Relaxed structures from a DFT study of atomic B adsorbed on Al-terminated RuAl(100)

They can include metastable forms and reference structures, such as a clean host or a free molecule. Learned potentials proposed many of the starting structures, and made any amorphous part.

A slab (Al48BRu36), relaxed in rev-vdW-DF2 with the first 48 atoms held:
85
Lattice="10.7907 0 0 -4.1503 9.9606 0 0 0 22.5" pbc="T T F"
Al 0 0 6
Al 4.15 0.83 6
Al 8.3 1.66 6
Al 1.66 2.49 6
Al 5.81 3.32 6
Al -0.83 4.15 6
Al 3.32 4.98 6
Al 7.471 5.81 6
Al 0.83 6.64 6
Al 4.98 7.471 6
Al -1.66 8.3 6
Al 2.49 9.131 6
Ru 2.075 0.415 7.496
Ru 6.225 1.245 7.496
Ru -0.415 2.075 7.496
Ru 3.735 2.905 7.496
Ru 7.886 3.735 7.496
Ru 1.245 4.565 7.496
Ru 5.395 5.395 7.496
Ru -1.245 6.225 7.496
Ru 2.905 7.056 7.496
Ru 7.055 7.886 7.496
Ru 0.415 8.716 7.496
Ru 4.565 9.546 7.496
Al 0 0 8.993
Al 4.15 0.83 8.993
Al 8.3 1.66 8.993
Al 1.66 2.49 8.993
Al 5.81 3.32 8.993
Al -0.83 4.15 8.993
Al 3.32 4.98 8.993
Al 7.471 5.81 8.993
Al 0.83 6.64 8.993
Al 4.98 7.471 8.993
Al -1.66 8.3 8.993
Al 2.49 9.131 8.993
Ru 2.075 0.415 10.489
Ru 6.225 1.245 10.489
Ru -0.415 2.075 10.489
Ru 3.735 2.905 10.489
Ru 7.886 3.735 10.489
Ru 1.245 4.565 10.489
Ru 5.395 5.395 10.489
Ru -1.245 6.225 10.489
Ru 2.905 7.056 10.489
Ru 7.055 7.886 10.489
Ru 0.415 8.716 10.489
Ru 4.565 9.546 10.489
Al 0 0.006 11.977
Al 4.157 0.801 11.967
Al 8.316 1.668 11.983
Al 1.631 2.485 11.967
Al 5.84 3.325 11.967
Al -0.846 4.142 11.983
Al 3.313 5.009 11.967
Al 7.471 5.805 11.977
Al 0.831 6.658 11.983
Al 4.975 7.469 11.977
Al -1.655 8.303 11.977
Al 2.489 9.113 11.983
Ru 3.735 2.905 13.349
Ru 2.089 0.436 13.515
Ru 6.218 1.25 13.504
Ru 1.252 4.561 13.504
Ru 5.381 5.375 13.515
Ru -1.247 6.226 13.542
Ru 7.055 7.886 13.543
Ru 4.567 9.544 13.542
Ru -0.383 2.084 13.583
Ru 7.852 3.726 13.584
Ru 2.909 7.021 13.584
Ru 0.411 8.749 13.583
Al 0.019 0.006 14.8
Al 8.296 1.657 14.802
Al -0.826 4.154 14.802
Al 7.451 5.805 14.8
Al 0.829 6.635 14.802
Al 4.982 7.451 14.8
Al -1.662 8.32 14.8
Al 2.492 9.136 14.802
Al 4.145 0.912 14.94
Al 1.738 2.517 14.94
Al 5.732 3.293 14.94
Al 3.325 4.897 14.94
B 3.734 2.904 15.671

A slab (Al48BRu36), relaxed in rev-vdW-DF2 with the first 48 atoms held:
85
Lattice="10.7907 0 0 -4.1503 9.9606 0 0 0 22.5" pbc="T T F"
Al 0 0 6
Al 4.15 0.83 6
Al 8.3 1.66 6
Al 1.66 2.49 6
Al 5.81 3.32 6
Al -0.83 4.15 6
Al 3.32 4.98 6
Al 7.471 5.81 6
Al 0.83 6.64 6
Al 4.98 7.471 6
Al -1.66 8.3 6
Al 2.49 9.131 6
Ru 2.075 0.415 7.496
Ru 6.225 1.245 7.496
Ru -0.415 2.075 7.496
Ru 3.735 2.905 7.496
Ru 7.886 3.735 7.496
Ru 1.245 4.565 7.496
Ru 5.395 5.395 7.496
Ru -1.245 6.225 7.496
Ru 2.905 7.056 7.496
Ru 7.055 7.886 7.496
Ru 0.415 8.716 7.496
Ru 4.565 9.546 7.496
Al 0 0 8.993
Al 4.15 0.83 8.993
Al 8.3 1.66 8.993
Al 1.66 2.49 8.993
Al 5.81 3.32 8.993
Al -0.83 4.15 8.993
Al 3.32 4.98 8.993
Al 7.471 5.81 8.993
Al 0.83 6.64 8.993
Al 4.98 7.471 8.993
Al -1.66 8.3 8.993
Al 2.49 9.131 8.993
Ru 2.075 0.415 10.489
Ru 6.225 1.245 10.489
Ru -0.415 2.075 10.489
Ru 3.735 2.905 10.489
Ru 7.886 3.735 10.489
Ru 1.245 4.565 10.489
Ru 5.395 5.395 10.489
Ru -1.245 6.225 10.489
Ru 2.905 7.056 10.489
Ru 7.055 7.886 10.489
Ru 0.415 8.716 10.489
Ru 4.565 9.546 10.489
Al 4.152 0.848 11.984
Al 8.295 1.658 11.977
Al 1.666 2.492 11.977
Al 5.809 3.302 11.984
Al -0.831 4.157 11.977
Al 3.328 4.951 11.967
Al 7.487 5.818 11.984
Al 0.8 6.636 11.968
Al 5.011 7.475 11.967
Al -1.676 8.293 11.984
Al 2.482 9.16 11.968
Al 6.641 9.956 11.977
Ru 2.906 7.055 13.345
Ru 2.073 0.417 13.541
Ru -0.415 2.075 13.543
Ru 7.887 3.733 13.542
Ru 1.259 4.586 13.514
Ru 5.389 5.399 13.505
Ru 0.422 8.71 13.507
Ru 4.551 9.525 13.515
Ru 6.23 1.21 13.585
Ru 3.731 2.94 13.583
Ru -1.211 6.235 13.584
Ru 7.022 7.875 13.584
Al 4.148 0.826 14.801
Al 8.303 1.64 14.8
Al 1.658 2.51 14.799
Al 5.812 3.325 14.802
Al -0.81 4.156 14.8
Al 7.467 5.806 14.802
Al -1.657 8.304 14.802
Al 6.621 9.955 14.799
Al 3.312 5.068 14.941
Al 0.914 6.667 14.942
Al 4.897 7.443 14.942
Al 2.497 9.042 14.941
B 2.907 7.055 15.688

A slab (Al48BRu36), relaxed in rev-vdW-DF2 with the first 48 atoms held:
85
Lattice="10.7907 0 0 -4.1503 9.9606 0 0 0 22.5" pbc="T T F"
Al 0 0 6
Al 4.15 0.83 6
Al 8.3 1.66 6
Al 1.66 2.49 6
Al 5.81 3.32 6
Al -0.83 4.15 6
Al 3.32 4.98 6
Al 7.471 5.81 6
Al 0.83 6.64 6
Al 4.98 7.471 6
Al -1.66 8.3 6
Al 2.49 9.131 6
Ru 2.075 0.415 7.496
Ru 6.225 1.245 7.496
Ru -0.415 2.075 7.496
Ru 3.735 2.905 7.496
Ru 7.886 3.735 7.496
Ru 1.245 4.565 7.496
Ru 5.395 5.395 7.496
Ru -1.245 6.225 7.496
Ru 2.905 7.056 7.496
Ru 7.055 7.886 7.496
Ru 0.415 8.716 7.496
Ru 4.565 9.546 7.496
Al 0 0 8.993
Al 4.15 0.83 8.993
Al 8.3 1.66 8.993
Al 1.66 2.49 8.993
Al 5.81 3.32 8.993
Al -0.83 4.15 8.993
Al 3.32 4.98 8.993
Al 7.471 5.81 8.993
Al 0.83 6.64 8.993
Al 4.98 7.471 8.993
Al -1.66 8.3 8.993
Al 2.49 9.131 8.993
Ru 2.075 0.415 10.489
Ru 6.225 1.245 10.489
Ru -0.415 2.075 10.489
Ru 3.735 2.905 10.489
Ru 7.886 3.735 10.489
Ru 1.245 4.565 10.489
Ru 5.395 5.395 10.489
Ru -1.245 6.225 10.489
Ru 2.905 7.056 10.489
Ru 7.055 7.886 10.489
Ru 0.415 8.716 10.489
Ru 4.565 9.546 10.489
Al 4.136 0.853 11.941
Al 8.297 1.655 11.937
Al 5.783 3.325 11.941
Al 5.007 7.466 11.941
Al 2.494 9.136 11.937
Al -4.136 9.937 11.941
Al 1.656 2.508 11.965
Al -0.82 4.165 12.009
Al 3.303 4.977 11.965
Al 7.488 5.814 11.965
Al 0.82 6.626 12.009
Al -1.656 8.283 11.965
Ru 2.075 0.415 13.509
Ru 6.202 1.261 13.492
Ru -0.414 2.039 13.482
Ru 3.696 2.931 13.55
Ru 7.852 3.722 13.481
Ru 5.395 5.395 13.509
Ru 2.939 7.069 13.482
Ru 7.094 7.86 13.55
Ru 0.415 8.752 13.481
Ru 4.589 9.53 13.492
Ru 1.179 4.609 13.742
Ru -1.18 6.182 13.741
Al 8.257 1.594 14.748
Al 2.534 9.197 14.748
Al 4.147 0.848 14.771
Al 1.635 2.438 14.788
Al 5.792 3.317 14.771
Al 3.359 5.024 14.788
Al 7.431 5.767 14.788
Al 4.998 7.474 14.771
Al -1.635 8.353 14.788
Al 6.644 9.943 14.771
Al -1.089 3.762 15.032
Al 1.089 7.029 15.033
B -0.002 5.397 15.293
